Relaxed surfaces of GdCsOs4Si4 (P4/mmm)

Miller indices refer to the conventional cell with roughly a = 4.2 Å, c = 11.9 Å. A slab's termination, or an adsorbate's site, needn't be the most stable one. Unless it was free, the lattice is the bulk crystal's, which may come from another functional.

A (001) slab (4 Cs, 4 Gd, 16 Os and 16 Si atoms), relaxed in r2SCAN:
40
Lattice="5.8876 0 0 0 5.8876 0 0 0 40.4487" pbc="T T F"
Cs 2.944 0 8.501
Si 0 0 10.695
Si 2.944 2.944 10.695
Os 1.469 1.475 11.794
Os 4.419 1.475 11.794
Os 1.469 4.413 11.794
Os 4.419 4.413 11.794
Si 2.944 0 12.958
Si 0 2.944 12.965
Gd 0 0 14.209
Gd 2.944 2.944 14.209
Si 2.944 0 15.456
Si 0 2.944 15.462
Os 1.473 1.471 16.626
Os 4.415 1.471 16.626
Os 1.473 4.416 16.626
Os 4.415 4.416 16.626
Si 0 0 17.723
Si 2.944 2.944 17.723
Cs 2.944 0 20.225
Cs 0 2.944 20.225
Si 0 0 22.725
Si 2.944 2.944 22.725
Os 1.471 1.473 23.822
Os 4.416 1.473 23.822
Os 1.471 4.415 23.822
Os 4.416 4.415 23.822
Si 2.944 0 24.987
Si 0 2.944 24.993
Gd 0 0 26.24
Gd 2.944 2.944 26.24
Si 2.944 0 27.484
Si 0 2.944 27.49
Os 1.475 1.469 28.654
Os 4.413 1.469 28.654
Os 1.475 4.419 28.654
Os 4.413 4.419 28.654
Si 0 0 29.754
Si 2.944 2.944 29.754
Cs 0 2.944 31.948

A (101) slab (6 Cs, 6 Gd, 24 Os and 24 Si atoms), relaxed in r2SCAN with the first 20 atoms held:
60
Lattice="4.1632 0 0 0 25.4682 0 0 0 27.3663" pbc="T T F"
Si 2.082 11.873 12.124
Si 2.082 24.607 12.124
Os 0 0.242 12.506
Si 0 6.692 12.535
Os 0 12.976 12.506
Si 0 19.426 12.535
Os 2.082 7.728 12.893
Os 2.082 20.462 12.893
Cs 2.082 3.645 13.683
Gd 0 10.012 13.683
Cs 2.082 16.379 13.683
Gd 0 22.746 13.683
Os 2.082 12.296 14.473
Os 2.082 25.03 14.473
Si 0 0.598 14.832
Si 0 13.332 14.832
Os 0 7.048 14.86
Os 0 19.782 14.86
Si 2.082 8.151 15.242
Si 2.082 20.885 15.242
Si 2.082 12.073 8.29
Si 2.082 24.807 8.29
Os 0 0.676 8.521
Si 0 8.454 8.522
Os 0 13.41 8.521
Si 0 21.188 8.522
Os 2.082 9.514 8.886
Os 2.082 22.248 8.886
Cs 2.082 5.155 9.445
Cs 2.082 17.889 9.445
Gd 0 11.216 10.124
Gd 0 23.95 10.124
Os 2.082 0.718 10.337
Os 2.082 13.452 10.337
Si 0 1.801 10.642
Si 0 14.535 10.642
Os 0 8.386 10.884
Os 0 21.12 10.884
Si 2.082 9.458 11.313
Si 2.082 22.192 11.313
Si 2.082 10.566 16.053
Si 2.082 23.3 16.053
Os 0 11.638 16.482
Os 0 24.372 16.482
Si 0 5.489 16.724
Si 0 18.223 16.724
Os 2.082 6.572 17.029
Os 2.082 19.306 17.029
Gd 0 8.808 17.242
Gd 0 21.542 17.242
Cs 2.082 2.135 17.921
Cs 2.082 14.869 17.921
Os 2.082 10.51 18.48
Os 2.082 23.244 18.48
Os 0 6.614 18.845
Si 0 11.57 18.844
Os 0 19.348 18.845
Si 0 24.304 18.844
Si 2.082 7.951 19.076
Si 2.082 20.685 19.076

A (112) slab (8 Cs, 8 Gd, 32 Os and 32 Si atoms), relaxed in r2SCAN:
80
Lattice="5.8876 0 0 0 26.7947 0 0 0 26.5137" pbc="T T F"
Si 0 2.443 8.039
Si 0 15.84 8.039
Cs 2.944 5.545 8.683
Cs 2.944 18.942 8.683
Si 0 10.891 8.927
Si 0 24.288 8.927
Os 1.701 1.477 9.248
Os 4.186 1.477 9.248
Os 1.701 14.874 9.248
Os 4.186 14.874 9.248
Gd 2.944 12.11 9.438
Gd 2.944 25.507 9.438
Os 1.654 9.357 9.545
Os 4.234 9.357 9.545
Os 1.654 22.754 9.545
Os 4.234 22.754 9.545
Si 0 13.225 9.823
Si 0 26.622 9.823
Si 0 7.797 10.267
Si 0 21.195 10.267
Si 2.944 2.035 11.216
Si 2.944 15.432 11.216
Si 2.944 9.746 11.5
Si 2.944 23.144 11.5
Os 1.449 0.245 11.7
Os 4.439 0.245 11.7
Cs 0 4.197 11.718
Os 1.449 13.642 11.7
Os 4.439 13.642 11.7
Cs 0 17.594 11.718
Gd 0 10.823 12
Gd 0 24.221 12
Os 1.468 8.009 12.118
Os 4.42 8.009 12.118
Os 1.468 21.406 12.118
Os 4.42 21.406 12.118
Si 2.944 11.992 12.558
Si 2.944 25.389 12.558
Si 2.944 6.398 12.969
Si 2.944 19.795 12.969
Si 0 0.531 13.545
Si 0 13.929 13.545
Si 0 8.334 13.956
Si 0 21.732 13.956
Os 1.476 12.317 14.396
Os 4.412 12.317 14.396
Os 1.476 25.715 14.396
Os 4.412 25.715 14.396
Gd 2.944 9.503 14.513
Gd 2.944 22.9 14.513
Cs 2.944 2.732 14.796
Os 1.495 6.684 14.813
Os 4.392 6.684 14.813
Cs 2.944 16.13 14.796
Os 1.495 20.081 14.813
Os 4.392 20.081 14.813
Si 0 10.58 15.014
Si 0 23.977 15.014
Si 0 4.894 15.298
Si 0 18.291 15.298
Si 2.944 12.529 16.247
Si 2.944 25.926 16.247
Si 2.944 7.101 16.69
Si 2.944 20.499 16.69
Os 1.29 10.969 16.969
Os 4.598 10.969 16.969
Os 1.29 24.367 16.969
Os 4.598 24.367 16.969
Gd 0 8.216 17.076
Gd 0 21.614 17.076
Os 1.242 5.452 17.266
Os 4.645 5.452 17.266
Os 1.242 18.85 17.266
Os 4.645 18.85 17.266
Si 2.944 9.436 17.587
Si 2.944 22.833 17.587
Cs 0 1.384 17.831
Cs 0 14.781 17.831
Si 2.944 4.486 18.475
Si 2.944 17.884 18.475

A (113) slab (10 Cs, 10 Gd, 40 Os and 40 Si atoms), relaxed in r2SCAN with the first 32 atoms held:
100
Lattice="5.8876 0 0 0 29.8543 0 0 0 27.7991" pbc="T T F"
Si 0 3.386 12.045
Os 1.472 10.779 11.993
Os 4.416 10.779 11.993
Si 2.944 18.314 12.045
Os 1.472 25.707 11.993
Os 4.416 25.707 11.993
Si 0 8.968 12.489
Si 2.944 23.895 12.489
Cs 2.944 14.553 12.937
Cs 0 29.48 12.937
Si 2.944 5.212 13.384
Si 0 20.139 13.384
Si 2.944 10.793 13.829
Si 0 25.72 13.829
Os 1.472 3.4 13.88
Os 4.416 3.4 13.88
Os 1.472 18.327 13.88
Os 4.416 18.327 13.88
Gd 0 6.219 14.123
Gd 2.944 21.146 14.123
Si 2.944 1.645 14.418
Os 1.472 9.038 14.366
Os 4.416 9.038 14.366
Si 0 16.572 14.418
Os 1.472 23.965 14.366
Os 4.416 23.965 14.366
Si 2.944 7.226 14.862
Si 0 22.153 14.862
Cs 0 12.812 15.31
Cs 2.944 27.739 15.31
Si 0 3.47 15.757
Si 2.944 18.397 15.757
Cs 0 3.727 7.824
Cs 2.944 18.655 7.824
Si 2.944 8.533 8.812
Si 0 23.46 8.812
Si 2.944 13.879 9.043
Si 0 28.806 9.043
Os 1.295 6.91 9.16
Os 4.593 6.91 9.16
Os 1.649 21.837 9.16
Os 4.239 21.837 9.16
Gd 0 9.646 9.496
Gd 2.944 24.573 9.496
Si 2.944 5.252 9.643
Si 0 20.179 9.643
Os 1.268 12.429 9.715
Os 4.619 12.429 9.715
Os 1.676 27.356 9.715
Os 4.212 27.356 9.715
Si 2.944 10.715 10.083
Si 0 25.642 10.083
Cs 2.944 1.335 10.512
Cs 0 16.262 10.512
Si 0 6.95 11.14
Si 2.944 21.877 11.14
Os 1.475 5.15 11.496
Os 4.413 5.15 11.496
Os 1.469 20.077 11.496
Os 4.418 20.077 11.496
Si 0 12.631 11.72
Si 2.944 27.558 11.72
Gd 2.944 7.94 11.85
Gd 0 22.867 11.85
Si 0 9.119 16.216
Si 2.944 24.046 16.216
Os 1.493 1.682 16.304
Os 4.395 1.682 16.304
Os 1.451 16.609 16.304
Os 4.437 16.609 16.304
Gd 2.944 4.52 16.402
Gd 0 19.447 16.402
Si 2.944 14.764 16.5
Si 0 29.691 16.5
Os 1.452 7.326 16.734
Os 4.436 7.326 16.734
Os 1.492 22.253 16.734
Os 4.396 22.253 16.734
Si 0 5.5 17.12
Si 2.944 20.427 17.12
Si 2.944 1.783 18.221
Cs 2.944 11.026 18.172
Si 0 16.71 18.221
Cs 0 25.953 18.172
Os 1.244 0.06 18.525
Os 4.644 0.06 18.525
Si 2.944 7.107 18.533
Os 1.7 14.987 18.525
Os 4.188 14.987 18.525
Si 0 22.034 18.533
Gd 0 2.81 18.789
Gd 2.944 17.737 18.789
Os 1.27 5.557 19.107
Os 4.618 5.557 19.107
Os 1.674 20.484 19.107
Os 4.214 20.484 19.107
Si 2.944 3.964 19.453
Si 0 13.817 19.537
Si 0 18.891 19.453
Si 2.944 28.745 19.537

A (113) slab (10 Cs, 10 Gd, 40 Os and 40 Si atoms, net moment 1.2 μB), relaxed in r2SCAN with the first 38 atoms held:
100
Lattice="5.8876 0 0 0 29.8543 0 0 0 28.2466" pbc="T T F"
Os 1.472 1.077 11.993
Os 4.416 1.077 11.993
Si 2.944 8.611 12.045
Os 1.472 16.004 11.993
Os 4.416 16.004 11.993
Si 0 23.539 12.045
Si 2.944 14.193 12.489
Si 0 29.12 12.489
Cs 2.944 4.851 12.937
Cs 0 19.778 12.937
Si 0 10.437 13.384
Si 2.944 25.364 13.384
Si 2.944 1.091 13.829
Si 0 16.018 13.829
Os 1.472 8.625 13.88
Os 4.416 8.625 13.88
Os 1.472 23.552 13.88
Os 4.416 23.552 13.88
Gd 2.944 11.444 14.123
Gd 0 26.371 14.123
Si 0 6.87 14.418
Os 1.472 14.263 14.366
Os 4.416 14.263 14.366
Si 2.944 21.797 14.418
Os 1.472 29.19 14.366
Os 4.416 29.19 14.366
Si 0 12.451 14.862
Si 2.944 27.378 14.862
Cs 0 3.109 15.31
Cs 2.944 18.037 15.31
Si 2.944 8.695 15.757
Si 0 23.622 15.757
Si 2.944 14.276 16.202
Si 0 29.203 16.202
Os 1.472 6.883 16.254
Os 4.416 6.883 16.254
Os 1.472 21.81 16.254
Os 4.416 21.81 16.254
Cs 0 23.886 7.78
Si 2.944 3.933 8.799
Si 0 13.763 8.813
Si 2.944 28.667 8.812
Os 1.671 12.16 9.137
Os 4.216 12.16 9.137
Si 0 19.12 9.062
Os 1.293 27.049 9.158
Os 4.595 27.049 9.158
Gd 2.944 14.9 9.489
Gd 0 29.785 9.481
Si 2.944 25.391 9.641
Os 1.25 2.693 9.741
Os 4.637 2.693 9.741
Si 0 10.604 9.702
Os 1.675 17.667 9.724
Os 4.212 17.667 9.724
Si 2.944 0.978 10.091
Cs 0 6.675 10.107
Si 0 15.947 10.081
Cs 2.944 21.493 10.51
Si 2.944 12.19 11.121
Si 0 27.098 11.139
Os 1.486 10.374 11.505
Os 4.401 10.374 11.505
Os 1.475 25.298 11.495
Os 4.413 25.298 11.495
Si 2.944 17.858 11.73
Si 0 2.933 11.755
Gd 0 13.173 11.848
Gd 2.944 28.075 11.854
Gd 0 9.715 16.398
Gd 2.944 24.667 16.393
Si 2.944 5.029 16.516
Si 0 19.954 16.491
Os 1.486 12.514 16.741
Os 4.401 12.514 16.741
Os 1.475 27.444 16.752
Os 4.413 27.444 16.752
Si 2.944 10.697 17.126
Si 0 25.644 17.107
Cs 2.944 1.394 17.736
Cs 0 16.212 18.14
Si 0 6.94 18.166
Si 2.944 21.91 18.155
Os 1.675 5.221 18.522
Os 4.212 5.221 18.522
Si 0 12.284 18.545
Os 1.25 20.195 18.506
Os 4.637 20.195 18.506
Si 2.944 27.351 18.606
Gd 2.944 7.988 18.757
Gd 0 22.957 18.765
Os 1.671 10.728 19.11
Os 4.216 10.728 19.11
Os 1.293 25.693 19.088
Os 4.595 25.693 19.088
Si 0 3.768 19.184
Si 0 9.125 19.433
Si 2.944 18.955 19.448
Si 2.944 24.075 19.434
Cs 0 28.856 20.466

A (100) slab (6 Cs, 6 Gd, 24 Os and 24 Si atoms), relaxed in r2SCAN:
60
Lattice="4.1632 0 0 0 24.0687 0 0 0 28.8695" pbc="T T F"
Si 0 3.072 7.736
Si 0 20.997 7.736
Gd 0 0 8.398
Os 2.082 2.552 8.554
Os 2.082 21.517 8.554
Cs 2.082 6.07 9.824
Cs 2.082 17.999 9.824
Os 0 2.411 10.216
Os 0 21.658 10.216
Os 0 9.671 10.349
Si 2.082 10.773 10.26
Si 2.082 13.296 10.26
Os 0 14.397 10.349
Si 2.082 1.194 10.468
Si 2.082 22.874 10.468
Si 0 3.573 12.333
Si 0 8.522 12.327
Gd 0 12.034 12.304
Si 0 15.547 12.327
Si 0 20.496 12.333
Os 2.082 2.486 12.389
Os 2.082 9.635 12.355
Os 2.082 14.433 12.355
Os 2.082 21.583 12.389
Gd 0 0 12.462
Si 2.082 1.267 14.442
Os 0 2.44 14.433
Cs 2.082 6.017 14.433
Os 0 9.595 14.436
Si 2.082 10.767 14.427
Si 2.082 13.302 14.427
Os 0 14.474 14.436
Cs 2.082 18.052 14.433
Os 0 21.629 14.433
Si 2.082 22.802 14.442
Gd 0 12.034 16.407
Os 2.082 2.399 16.514
Si 0 3.513 16.542
Si 0 8.461 16.536
Os 2.082 9.548 16.48
Os 2.082 14.521 16.48
Si 0 15.608 16.536
Si 0 20.556 16.542
Os 2.082 21.669 16.514
Gd 0 0 16.564
Si 2.082 10.84 18.4
Si 2.082 13.229 18.4
Os 0 2.363 18.52
Os 0 21.706 18.52
Si 2.082 1.261 18.609
Si 2.082 22.808 18.609
Os 0 9.623 18.653
Os 0 14.445 18.653
Cs 2.082 5.965 19.047
Cs 2.082 18.104 19.047
Os 2.082 9.483 20.315
Os 2.082 14.585 20.315
Gd 0 12.034 20.472
Si 0 8.964 21.134
Si 0 15.105 21.134

A (201) slab (6 Cs, 6 Gd, 24 Os and 24 Si atoms, net moment 1.7 μB), relaxed in r2SCAN with the first 24 atoms held:
60
Lattice="4.1632 0 0 0 24.4261 0 0 0 29.0726" pbc="T T F"
Si 2.082 0.167 12.292
Os 0 1.317 12.491
Os 2.082 13.53 12.491
Si 0 14.61 12.678
Cs 2.082 4.865 13.105
Si 0 19.545 13.532
Os 0 8.413 13.719
Os 2.082 20.626 13.719
Si 2.082 9.563 13.917
Gd 0 23.007 14.13
Si 2.082 12.025 14.343
Os 2.082 0.962 14.542
Os 0 13.175 14.542
Si 0 2.043 14.729
Cs 2.082 16.723 15.156
Si 0 6.977 15.583
Os 2.082 8.058 15.77
Os 0 20.271 15.77
Si 2.082 21.421 15.969
Gd 0 10.439 16.182
Si 2.082 23.883 16.395
Os 0 0.607 16.593
Os 2.082 12.82 16.593
Si 0 13.901 16.78
Os 0 1.12 8.512
Si 2.082 24.168 8.471
Cs 2.082 5.61 8.885
Si 0 20.648 9.283
Os 2.082 21.748 9.474
Os 0 9.14 9.707
Si 2.082 10.247 9.806
Si 2.082 12.744 10.241
Os 2.082 1.438 10.267
Si 0 2.581 10.423
Gd 0 23.622 10.426
Os 0 13.814 10.527
Cs 2.082 17.493 10.647
Si 0 7.677 11.47
Os 0 20.95 11.629
Os 2.082 8.78 11.682
Si 2.082 22.078 11.879
Gd 0 11.155 12.037
Cs 2.082 4.026 17.7
Si 0 19.016 17.847
Gd 0 22.365 17.849
Os 0 7.68 17.894
Si 2.082 8.947 17.911
Os 2.082 20.13 17.978
Si 2.082 11.312 18.399
Os 0 12.433 18.644
Os 2.082 24.233 18.783
Si 0 0.906 18.946
Os 2.082 7.218 19.491
Cs 2.082 15.993 19.543
Os 0 20.448 19.772
Si 2.082 21.804 19.794
Si 0 6.562 20.212
Gd 0 9.713 20.162
Os 2.082 12.033 20.627
Si 0 12.958 20.959

A (201) slab (10 Cs, 10 Gd, 40 Os and 40 Si atoms, net moment 0.8 μB), relaxed in r2SCAN with the first 24 atoms held:
100
Lattice="4.1632 0 0 0 24.4261 0 0 0 37.2771" pbc="T T F"
Si 2.082 23.883 16.395
Os 0 0.607 16.593
Os 2.082 12.82 16.593
Si 0 13.901 16.78
Cs 2.082 4.155 17.207
Si 0 18.836 17.634
Os 0 7.703 17.821
Os 2.082 19.916 17.821
Si 2.082 8.853 18.02
Gd 0 22.297 18.233
Si 2.082 11.315 18.446
Os 2.082 0.252 18.645
Os 0 12.465 18.645
Si 0 1.333 18.831
Cs 2.082 16.013 19.258
Si 0 6.268 19.685
Os 2.082 7.348 19.872
Os 0 19.562 19.872
Si 2.082 20.711 20.071
Gd 0 9.73 20.284
Si 2.082 23.174 20.497
Os 2.082 12.111 20.696
Os 0 24.324 20.696
Si 0 13.191 20.883
Os 0 1.142 8.491
Si 2.082 24.286 8.58
Cs 2.082 5.663 8.84
Si 0 20.749 9.317
Os 2.082 21.846 9.545
Os 0 9.128 9.723
Si 2.082 10.238 9.805
Si 2.082 12.728 10.235
Os 2.082 1.509 10.399
Si 0 2.598 10.364
Os 0 13.801 10.516
Gd 0 23.728 10.519
Cs 2.082 17.524 10.627
Si 0 7.658 11.478
Os 2.082 8.773 11.685
Os 0 21.009 11.658
Si 2.082 22.135 11.95
Gd 0 11.149 12.037
Si 2.082 0.282 12.437
Os 0 1.443 12.528
Os 2.082 13.498 12.49
Si 0 14.61 12.658
Cs 2.082 4.837 12.992
Si 0 19.504 13.498
Os 0 8.4 13.723
Os 2.082 20.567 13.691
Si 2.082 9.56 13.923
Gd 0 23.035 14.19
Si 2.082 12.022 14.346
Os 0 13.179 14.542
Os 2.082 1.065 14.629
Si 0 2.136 14.789
Cs 2.082 16.712 15.117
Si 0 6.968 15.583
Os 0 20.255 15.749
Os 2.082 8.047 15.766
Si 2.082 21.399 15.942
Gd 0 10.441 16.187
Cs 2.082 3.433 21.335
Si 0 18.028 21.67
Os 2.082 19.097 21.829
Os 0 6.989 21.931
Si 2.082 8.133 22.121
Gd 0 21.551 22.271
Si 2.082 10.625 22.554
Os 0 11.776 22.761
Os 2.082 24.007 22.755
Si 0 0.641 22.949
Cs 2.082 15.351 23.478
Si 0 5.505 23.802
Os 2.082 6.586 23.939
Os 0 18.72 23.93
Si 2.082 19.878 24.021
Gd 0 9.047 24.307
Si 2.082 22.447 24.504
Os 2.082 11.494 24.784
Os 0 23.571 24.795
Si 0 12.574 24.999
Cs 2.082 2.583 25.917
Gd 0 20.858 25.938
Si 2.082 7.562 26.047
Os 0 6.293 26.075
Si 0 17.579 26.097
Os 2.082 18.653 26.061
Si 2.082 9.93 26.54
Os 0 11.047 26.811
Os 2.082 22.729 26.911
Si 0 23.819 27.141
Os 2.082 5.841 27.651
Cs 2.082 14.576 27.794
Si 2.082 20.301 27.877
Os 0 19.026 27.975
Gd 0 8.323 28.327
Si 0 5.181 28.384
Os 2.082 10.592 28.792
Si 0 11.535 29.125

A (203) slab (6 Cs, 6 Gd, 24 Os and 24 Si atoms, net moment 0.5 μB), relaxed in r2SCAN with the first 27 atoms held:
60
Lattice="4.1632 0 0 0 27.1162 0 0 0 28.8545" pbc="T T F"
Si 2.082 0.15 12.231
Os 0 9.496 12.39
Os 2.082 23.054 12.39
Cs 2.082 18.899 12.58
Os 0 1.186 12.769
Os 2.082 14.744 12.769
Si 2.082 10.532 12.928
Si 0 15.718 13.274
Gd 0 25.199 13.503
Si 0 7.563 13.733
Si 2.082 12.75 14.079
Os 2.082 8.537 14.238
Os 0 22.095 14.238
Cs 2.082 4.382 14.427
Os 2.082 0.227 14.616
Os 0 13.785 14.616
Si 2.082 23.131 14.776
Si 0 1.201 15.122
Gd 0 10.682 15.351
Si 0 20.163 15.581
Si 2.082 25.349 15.927
Os 0 7.578 16.086
Os 2.082 21.136 16.086
Cs 2.082 16.982 16.275
Os 2.082 12.827 16.464
Os 0 26.385 16.464
Si 2.082 8.614 16.623
Si 0 24.483 8.158
Si 2.082 0.941 8.457
Cs 2.082 21.416 8.676
Os 2.082 25.452 8.694
Os 0 2.23 8.905
Si 0 9.667 10.045
Gd 0 26.935 10.153
Si 2.082 14.68 10.413
Cs 2.082 6.396 10.468
Os 0 24.015 10.492
Os 2.082 10.546 10.585
Os 2.082 1.979 10.699
Os 0 15.486 10.944
Si 2.082 25.002 11.08
Si 0 3.01 11.173
Gd 0 12.636 11.703
Si 0 22.072 11.866
Gd 0 23.386 16.895
Si 0 13.785 16.966
Si 0 5.746 17.678
Si 2.082 10.888 17.78
Os 0 20.817 17.904
Os 2.082 6.778 18.153
Os 2.082 24.947 18.28
Cs 2.082 2.243 18.405
Os 0 11.876 18.353
Si 2.082 21.989 18.387
Gd 0 8.965 18.687
Si 0 25.949 18.79
Os 0 6.553 19.943
Os 2.082 10.452 20.168
Si 2.082 7.852 20.383
Si 0 11.425 20.674

A (100) slab (6 Cs, 6 Gd, 24 Os and 24 Si atoms), relaxed in r2SCAN with the first 20 atoms held:
60
Lattice="4.1632 0 0 0 24.0687 0 0 0 26.7879" pbc="T T F"
Gd 0 0 12.353
Os 2.082 2.416 12.353
Si 0 3.513 12.353
Si 0 8.521 12.353
Os 2.082 9.618 12.353
Gd 0 12.034 12.353
Os 2.082 14.451 12.353
Si 0 15.548 12.353
Si 0 20.555 12.353
Os 2.082 21.652 12.353
Si 2.082 1.249 14.435
Os 0 2.416 14.435
Cs 2.082 6.017 14.435
Os 0 9.618 14.435
Si 2.082 10.785 14.435
Si 2.082 13.284 14.435
Os 0 14.451 14.435
Cs 2.082 18.052 14.435
Os 0 21.652 14.435
Si 2.082 22.819 14.435
Si 0 3.068 7.689
Si 0 8.967 7.689
Si 0 15.102 7.689
Si 0 21.001 7.689
Gd 0 0 8.34
Gd 0 12.034 8.34
Os 2.082 2.552 8.504
Os 2.082 9.482 8.504
Os 2.082 14.586 8.504
Os 2.082 21.517 8.504
Cs 2.082 6.017 9.732
Cs 2.082 18.052 9.732
Os 0 2.407 10.183
Os 0 9.627 10.183
Os 0 14.442 10.183
Os 0 21.661 10.183
Si 2.082 1.188 10.398
Si 2.082 10.846 10.398
Si 2.082 13.223 10.398
Si 2.082 22.881 10.398
Os 2.082 2.402 16.506
Si 0 3.52 16.527
Si 0 8.515 16.527
Os 2.082 9.632 16.506
Os 2.082 14.436 16.506
Si 0 15.554 16.527
Si 0 20.549 16.527
Os 2.082 21.667 16.506
Gd 0 0 16.558
Gd 0 12.034 16.558
Os 0 2.372 18.51
Os 0 9.662 18.51
Os 0 14.407 18.51
Os 0 21.696 18.51
Si 2.082 1.267 18.601
Si 2.082 10.767 18.601
Si 2.082 13.301 18.601
Si 2.082 22.802 18.601
Cs 2.082 6.017 18.818
Cs 2.082 18.052 18.818

A (223) slab (8 Cs, 8 Gd, 32 Os and 32 Si atoms, net moment 0.9 μB), relaxed in r2SCAN with the first 33 atoms held:
80
Lattice="5.8876 0 0 2.9438 25.6378 0 0 0 28.1556" pbc="T T F"
Si 5.888 24.783 11.933
Os 4.416 20.834 12.052
Os 7.36 20.834 12.052
Cs 2.944 16.947 12.194
Os 4.416 13.059 12.335
Os 7.36 13.059 12.335
Si 5.888 9.111 12.455
Si 5.888 1.27 12.713
Gd 2.944 10.284 12.885
Si 5.888 19.297 13.057
Si 5.888 11.457 13.315
Os 1.472 7.508 13.434
Os 4.416 7.508 13.434
Cs 2.944 3.621 13.576
Os 4.416 25.371 13.717
Os 7.36 25.371 13.717
Si 2.944 21.423 13.836
Si 2.944 13.582 14.095
Gd 5.888 22.596 14.267
Si 5.888 5.972 14.438
Si 2.944 23.769 14.697
Os 4.416 19.82 14.816
Os 7.36 19.82 14.816
Cs 5.888 15.933 14.958
Os 1.472 12.045 15.099
Os 4.416 12.045 15.099
Si 2.944 8.097 15.218
Si 2.944 0.256 15.477
Gd 5.888 9.27 15.649
Si 2.944 18.283 15.82
Si 2.944 10.443 16.079
Os 1.472 6.494 16.198
Os 4.416 6.494 16.198
Os 1.685 1.505 8.396
Os 4.203 1.505 8.396
Si 2.944 15.036 8.541
Si 2.944 23.219 8.532
Cs 5.888 17.981 8.849
Gd 5.888 24.542 8.868
Si 2.944 25.603 9.118
Os 4.61 21.786 9.313
Os 7.165 21.786 9.313
Os 4.632 13.996 9.718
Os 7.143 13.996 9.718
Cs 5.888 4.917 9.825
Si 2.944 9.996 9.842
Si 2.944 2.457 10.169
Gd 5.888 11.269 10.22
Si 2.944 20.383 10.256
Si 2.944 12.447 10.527
Os 1.301 8.524 10.608
Os 4.587 8.524 10.608
Os 1.463 0.723 10.918
Os 4.425 0.723 10.918
Si 5.888 22.454 11.193
Si 2.944 7.16 11.627
Si 5.888 14.781 11.584
Gd 2.944 23.574 11.606
Cs 5.888 2.641 16.372
Os 4.403 24.366 16.508
Os 7.372 24.366 16.508
Si 5.888 20.443 16.636
Si 5.888 12.442 16.908
Gd 2.944 21.663 16.901
Si 2.944 4.775 16.959
Si 5.888 22.8 17.317
Os 4.248 19.002 17.602
Os 7.527 19.002 17.602
Os 1.635 11.043 17.913
Os 4.253 11.043 17.913
Si 5.888 7.115 18.004
Si 2.944 25.011 18.169
Gd 2.944 8.307 18.311
Cs 2.944 14.856 18.332
Si 5.888 17.629 18.454
Si 5.888 9.567 18.686
Os 1.688 5.57 18.821
Os 4.2 5.57 18.821
Cs 2.944 1.572 19.474
Si 5.888 4.525 19.994

A (223) slab (8 Cs, 8 Gd, 32 Os and 32 Si atoms, net moment 0.8 μB), relaxed in r2SCAN with the first 32 atoms held:
80
Lattice="5.8876 0 0 2.9438 25.6378 0 0 0 28.0366" pbc="T T F"
Os 4.416 15.087 11.958
Os 7.36 15.087 11.958
Si 5.888 11.139 12.077
Si 5.888 3.298 12.335
Gd 2.944 12.312 12.507
Si 5.888 21.326 12.679
Si 5.888 13.485 12.937
Os 1.472 9.536 13.057
Os 4.416 9.536 13.057
Cs 2.944 5.649 13.198
Os 1.472 1.762 13.339
Os 4.416 1.762 13.339
Si 2.944 23.451 13.459
Si 2.944 15.61 13.717
Gd 5.888 24.624 13.889
Si 5.888 8 14.061
Si 5.888 0.159 14.319
Os 4.416 21.848 14.438
Os 7.36 21.848 14.438
Cs 5.888 17.961 14.58
Os 4.416 14.073 14.721
Os 7.36 14.073 14.721
Si 2.944 10.125 14.84
Si 2.944 2.284 15.099
Gd 5.888 11.298 15.271
Si 2.944 20.312 15.442
Si 2.944 12.471 15.701
Os 1.472 8.522 15.82
Os 4.416 8.522 15.82
Cs 5.888 4.635 15.962
Os 1.472 0.747 16.103
Os 4.416 0.747 16.103
Si 2.944 16.973 8.117
Cs 5.888 19.904 8.506
Os 4.199 23.695 9.203
Os 7.577 23.695 9.203
Os 4.635 15.995 9.338
Os 7.141 15.995 9.338
Si 2.944 12.009 9.471
Si 2.944 3.982 9.725
Cs 5.888 6.736 9.811
Gd 5.888 13.271 9.845
Si 2.944 21.828 9.951
Os 1.308 10.534 10.242
Os 4.58 10.534 10.242
Si 2.944 14.456 10.156
Os 1.317 2.593 10.567
Os 4.57 2.593 10.567
Si 5.888 24.47 10.745
Gd 2.944 25.569 11.134
Si 2.944 9.138 11.249
Si 5.888 16.802 11.197
Si 2.944 1.129 11.544
Os 4.381 22.787 11.642
Os 7.395 22.787 11.642
Cs 2.944 18.887 11.857
Si 5.888 22.406 16.186
Si 5.888 14.438 16.53
Gd 2.944 23.711 16.515
Si 2.944 6.801 16.573
Si 5.888 24.76 16.95
Os 4.403 20.867 17.252
Os 7.372 20.867 17.252
Os 1.64 13.06 17.544
Os 4.248 13.06 17.544
Si 5.888 9.136 17.627
Si 5.888 1.166 17.908
Gd 2.944 10.319 17.93
Cs 2.944 16.805 17.996
Si 5.888 19.311 18.069
Si 5.888 11.586 18.312
Os 1.687 7.587 18.438
Os 4.2 7.587 18.438
Os 4.6 25.361 18.849
Os 7.176 25.361 18.849
Si 2.944 21.578 18.904
Gd 5.888 22.693 19.125
Cs 2.944 3.586 19.258
Si 5.888 6.538 19.606
Si 2.944 23.929 19.663
